Relaxed crystal structures

Sr2LaO3 (P-3m1), relaxed in r2SCAN:
{"group": "P-3m1", "cell": {"a": 3.647, "c": 17.876}, "sites": [["La", "2d", "1/3", "2/3", 0.0796], ["Sr", "2c", 0, 0, 0.2507], ["Sr", "2d", "1/3", "2/3", 0.5832], ["O", "1a", 0, 0, 0], ["O", "2d", "1/3", "2/3", 0.8326], ["O", "2d", "1/3", "2/3", 0.3334], ["O", "1b", 0, 0, 0.5]]}

Ca3LaO4 (R-3m), relaxed in r2SCAN:
{"group": "R-3m", "cell": {"a": 3.427, "c": 34.489}, "sites": [["La", "3a", 0, 0, 0], ["Ca", "3b", 0, 0, 0.5], ["Ca", "6c", 0, 0, 0.2463], ["O", "6c", 0, 0, 0.381], ["O", "6c", 0, 0, 0.1268]]}

La2Nb3O9 (Imma), relaxed in PBEsol:
{"group": "Imma", "cell": {"a": 5.622, "b": 23.804, "c": 5.675}, "sites": [["La", "8h", 0, 0.0907, 0.4983], ["Nb", "4a", 0, 0, 0], ["Nb", "8h", 0, 0.1709, 0.0062], ["O", "8h", 0, 0.0834, 0.0627], ["O", "4e", 0, 0.25, 0.9597], ["O", "8g", 0.25, 0.9885, 0.25], ["O", "8g", 0.25, 0.1679, 0.25], ["O", "8g", 0.25, 0.8516, 0.25]]}

Sr3La2O5 (I4/mmm), relaxed in r2SCAN:
{"group": "I4/mmm", "cell": {"a": 3.64, "c": 25.846}, "sites": [["La", "4e", 0, 0, 0.2017], ["Sr", "2a", 0, 0, 0], ["Sr", "4e", 0, 0, 0.4006], ["O", "2b", 0, 0, 0.5], ["O", "4e", 0, 0, 0.1007], ["O", "4e", 0, 0, 0.3031]]}

Sr2LaO3 (I4/mmm), relaxed in PBEsol:
{"group": "I4/mmm", "cell": {"a": 3.611, "c": 15.298}, "sites": [["La", "2a", 0, 0, 0], ["Sr", "4e", 0, 0, 0.3325], ["O", "2b", 0, 0, 0.5], ["O", "4e", 0, 0, 0.1638]]}

Sr3LaO4 (P4/mmm), relaxed in r2SCAN:
{"group": "P4/mmm", "cell": {"a": 3.641, "c": 10.314}, "sites": [["La", "1a", 0, 0, 0], ["Sr", "2h", 0.5, 0.5, 0.2515], ["Sr", "1b", 0, 0, 0.5], ["O", "1c", 0.5, 0.5, 0], ["O", "2g", 0, 0, 0.2476], ["O", "1d", 0.5, 0.5, 0.5]]}

Sr3LaO4 (P4/nmm), relaxed in r2SCAN:
{"group": "P4/nmm", "origin": 2, "cell": {"a": 3.642, "c": 20.657}, "sites": [["La", "2c", 0.25, 0.25, 0.0604], ["Sr", "2c", 0.25, 0.25, 0.3127], ["Sr", "2c", 0.25, 0.25, 0.5624], ["Sr", "2c", 0.25, 0.25, 0.8116], ["O", "2c", 0.25, 0.25, 0.1866], ["O", "2c", 0.25, 0.25, 0.4373], ["O", "2c", 0.25, 0.25, 0.6869], ["O", "2c", 0.25, 0.25, 0.9335]]}

Sr3LaO4 (P63/mmc), relaxed in r2SCAN:
{"group": "P6_3/mmc", "cell": {"a": 3.637, "c": 24.158}, "sites": [["La", "2c", "1/3", "2/3", 0.25], ["Sr", "2a", 0, 0, 0], ["Sr", "4f", "1/3", "2/3", 0.8767], ["O", "4f", "1/3", "2/3", 0.0617], ["O", "4e", 0, 0, 0.1844]]}
